Relaxed crystal structures

La2MgRu3 (P63/mmc), relaxed in r2SCAN:
{"group": "P6_3/mmc", "cell": {"a": 5.525, "c": 9.062}, "sites": [["La", "4f", "1/3", "2/3", 0.0766], ["Mg", "2a", 0, 0, 0], ["Ru", "6h", 0.829, 0.658, 0.25]]}

La2MgRu3 (P63/mmc), no spin, relaxed in r2SCAN:
{"group": "P6_3/mmc", "cell": {"a": 5.471, "c": 9.143}, "sites": [["La", "4f", "1/3", "2/3", 0.0777], ["Mg", "2a", 0, 0, 0], ["Ru", "6h", 0.8305, 0.661, 0.25]]}

La2MgAl3 (P63/mmc), relaxed in r2SCAN:
{"group": "P6_3/mmc", "cell": {"a": 5.935, "c": 9.286}, "sites": [["La", "4f", "1/3", "2/3", 0.079], ["Mg", "2a", 0, 0, 0], ["Al", "6h", 0.8246, 0.6492, 0.25]]}

LiLa2Al3 (P63/mmc), relaxed in r2SCAN:
{"group": "P6_3/mmc", "cell": {"a": 5.822, "c": 9.334}, "sites": [["La", "4f", "1/3", "2/3", 0.0763], ["Li", "2a", 0, 0, 0], ["Al", "6h", 0.8303, 0.6606, 0.25]]}

La2MgNi3 (P63/mmc), relaxed in r2SCAN:
{"group": "P6_3/mmc", "cell": {"a": 5.607, "c": 8.114}, "sites": [["La", "4f", "1/3", "2/3", 0.0578], ["Mg", "2a", 0, 0, 0], ["Ni", "6h", 0.8254, 0.6508, 0.25]]}

Ba2LaMg3 (P63/mmc), relaxed in r2SCAN:
{"group": "P6_3/mmc", "cell": {"a": 6.859, "c": 11.124}, "sites": [["Ba", "4f", "1/3", "2/3", 0.0705], ["La", "2a", 0, 0, 0], ["Mg", "6h", 0.8255, 0.651, 0.25]]}

La2ScAl3 (P63/mmc), relaxed in r2SCAN:
{"group": "P6_3/mmc", "cell": {"a": 6.027, "c": 9.319}, "sites": [["La", "4f", "1/3", "2/3", 0.068], ["Sc", "2a", 0, 0, 0], ["Al", "6h", 0.8253, 0.6506, 0.25]]}

La2LuAl3 (P63/mmc), relaxed in r2SCAN:
{"group": "P6_3/mmc", "cell": {"a": 6.133, "c": 9.336}, "sites": [["La", "4f", "1/3", "2/3", 0.0692], ["Lu", "2a", 0, 0, 0], ["Al", "6h", 0.8187, 0.6374, 0.25]]}

La2ThAl3 (P63/mmc), relaxed in r2SCAN:
{"group": "P6_3/mmc", "cell": {"a": 6.296, "c": 9.426}, "sites": [["La", "4f", "1/3", "2/3", 0.0649], ["Th", "2a", 0, 0, 0], ["Al", "6h", 0.8105, 0.621, 0.25]]}

La2YAl3 (P63/mmc), relaxed in r2SCAN:
{"group": "P6_3/mmc", "cell": {"a": 6.312, "c": 9.161}, "sites": [["La", "4f", "1/3", "2/3", 0.0726], ["Y", "2a", 0, 0, 0], ["Al", "6h", 0.8101, 0.6202, 0.25]]}

LaAc2Al3 (P63/mmc), relaxed in r2SCAN:
{"group": "P6_3/mmc", "cell": {"a": 6.556, "c": 9.63}, "sites": [["Ac", "4f", "1/3", "2/3", 0.0682], ["La", "2a", 0, 0, 0], ["Al", "6h", 0.8059, 0.6118, 0.25]]}

Ba2LaAl3 (P63/mmc), relaxed in PBE:
{"group": "P6_3/mmc", "cell": {"a": 6.625, "c": 9.861}, "sites": [["Ba", "4f", "1/3", "2/3", 0.0762], ["La", "2a", 0, 0, 0], ["Al", "6h", 0.8078, 0.6156, 0.25]]}

La2ScGa3 (P63/mmc), relaxed in r2SCAN:
{"group": "P6_3/mmc", "cell": {"a": 6.095, "c": 8.775}, "sites": [["La", "4f", "1/3", "2/3", 0.07], ["Sc", "2a", 0, 0, 0], ["Ga", "6h", 0.8187, 0.6374, 0.25]]}

La2ZrAl3 (P63/mmc), relaxed in r2SCAN:
{"group": "P6_3/mmc", "cell": {"a": 6.046, "c": 9.247}, "sites": [["La", "4f", "1/3", "2/3", 0.0604], ["Zr", "2a", 0, 0, 0], ["Al", "6h", 0.8253, 0.6506, 0.25]]}
